Relaxed structures from a DFT study of these cases:
- W in place of one Ru atom 1.3 Å below the Al-terminated RuAl(100) surface
- W in place of one Ru atom 4.3 Å below the Al-terminated RuAl(100) surface

They can include metastable forms, forms that only their symmetry keeps from distorting, and reference structures, such as a clean host or a free molecule. Many lattices were held, and may come from another functional. Learned potentials proposed many of the starting structures, and made any amorphous part.

A slab (40 Al, 31 Ru and 1 W atoms), relaxed in rev-vdW-DF2 with the first 24 atoms held:
72
Lattice="8.4615 0 0 0 8.4615 0 0 0 25.5" pbc="T T F"
Al 0 0 5.5
Al 4.231 0 5.5
Al 2.115 2.115 5.5
Al 6.346 2.115 5.5
Al 0 4.231 5.5
Al 4.231 4.231 5.5
Al 2.115 6.346 5.5
Al 6.346 6.346 5.5
Ru 2.115 0 6.996
Ru 6.346 0 6.996
Ru 0 2.115 6.996
Ru 4.231 2.115 6.996
Ru 2.115 4.231 6.996
Ru 6.346 4.231 6.996
Ru 0 6.346 6.996
Ru 4.231 6.346 6.996
Al 0 0 8.492
Al 4.231 0 8.492
Al 2.115 2.115 8.492
Al 6.346 2.115 8.492
Al 0 4.231 8.492
Al 4.231 4.231 8.492
Al 2.115 6.346 8.492
Al 6.346 6.346 8.492
Ru 2.115 0 9.996
Ru 6.346 0 9.991
Ru 0.002 2.113 9.988
Ru 4.228 2.113 9.988
Ru 2.115 4.231 9.99
Ru 6.346 4.231 9.978
Ru 0.002 6.349 9.988
Ru 4.228 6.349 9.988
Al 0.03 0 11.48
Al 4.201 0 11.48
Al 2.115 2.086 11.48
Al 6.346 2.135 11.476
Al 4.25 4.231 11.476
Al 8.442 4.231 11.476
Al 6.346 6.327 11.476
Al 2.115 6.377 11.48
Ru 6.346 0.001 12.907
Ru 2.115 4.232 12.907
Ru 0.006 2.11 12.984
Ru 4.225 2.11 12.984
Ru 6.346 4.231 12.98
Ru 0.006 6.353 12.984
Ru 4.225 6.352 12.984
Ru 2.115 0.001 13.262
Al 4.431 0 14.428
Al 8.261 0.001 14.429
Al 2.115 2.317 14.428
Al 2.115 6.147 14.429
Al 6.346 2.125 14.459
Al 4.24 4.231 14.459
Al 8.452 4.232 14.459
Al 6.346 6.338 14.459
W 2.116 0.002 15.724
Ru 6.346 4.232 16.045
Ru 6.346 0.001 16.096
Ru 0.046 2.07 16.055
Ru 4.183 2.068 16.055
Ru 2.115 4.232 16.096
Ru 0.046 6.394 16.055
Ru 4.184 6.393 16.054
Al 6.345 2.128 17.294
Al 4.242 4.231 17.294
Al 8.45 4.232 17.294
Al 6.346 6.336 17.294
Al 4.238 0 17.377
Al 8.455 0.001 17.376
Al 2.114 2.124 17.377
Al 2.115 6.341 17.376

A slab (40 Al, 31 Ru and 1 W atoms), relaxed in rev-vdW-DF2 with the first 24 atoms held:
72
Lattice="8.4615 0 0 0 8.4615 0 0 0 25.5" pbc="T T F"
Al 0 0 5.5
Al 4.231 0 5.5
Al 2.115 2.115 5.5
Al 6.346 2.115 5.5
Al 0 4.231 5.5
Al 4.231 4.231 5.5
Al 2.115 6.346 5.5
Al 6.346 6.346 5.5
Ru 2.115 0 6.996
Ru 6.346 0 6.996
Ru 0 2.115 6.996
Ru 4.231 2.115 6.996
Ru 2.115 4.231 6.996
Ru 6.346 4.231 6.996
Ru 0 6.346 6.996
Ru 4.231 6.346 6.996
Al 0 0 8.492
Al 4.231 0 8.492
Al 2.115 2.115 8.492
Al 6.346 2.115 8.492
Al 0 4.231 8.492
Al 4.231 4.231 8.492
Al 2.115 6.346 8.492
Al 6.346 6.346 8.492
Ru 0 2.117 9.928
Ru 4.231 6.346 9.928
Ru 4.23 2.115 9.989
Ru 2.108 4.237 9.991
Ru 6.353 4.237 9.991
Ru 2.109 8.455 9.992
Ru 6.352 8.454 9.992
Ru 0 6.347 10.26
Al -0.001 0.181 11.419
Al -0.001 4.055 11.426
Al 2.294 6.344 11.422
Al 6.167 6.344 11.423
Al 4.23 0.017 11.499
Al 2.132 2.116 11.499
Al 6.329 2.115 11.499
Al 4.23 4.213 11.499
W 0.001 6.355 12.814
Ru -0.001 2.115 13.021
Ru 4.23 2.114 13.021
Ru 2.033 4.313 12.992
Ru 6.427 4.312 12.992
Ru 4.23 6.347 13.021
Ru 2.028 8.375 12.992
Ru 6.431 8.376 12.992
Al 4.23 0 14.479
Al 8.46 0.071 14.547
Al 2.114 2.116 14.479
Al 6.345 2.116 14.479
Al 4.23 4.231 14.479
Al 8.461 4.165 14.541
Al 2.183 6.345 14.544
Al 6.278 6.344 14.544
Ru 4.23 2.116 16.043
Ru -0.001 6.347 15.951
Ru -0.001 2.117 16.09
Ru 2.111 4.234 16.064
Ru 6.348 4.234 16.064
Ru 4.23 6.346 16.09
Ru 2.112 8.459 16.064
Ru 6.348 8.459 16.063
Al 4.23 0.006 17.315
Al 2.12 2.115 17.315
Al 6.34 2.116 17.314
Al 4.23 4.225 17.315
Al -0.001 4.256 17.32
Al 2.091 6.346 17.321
Al 6.37 6.347 17.321
Al 8.46 8.439 17.321
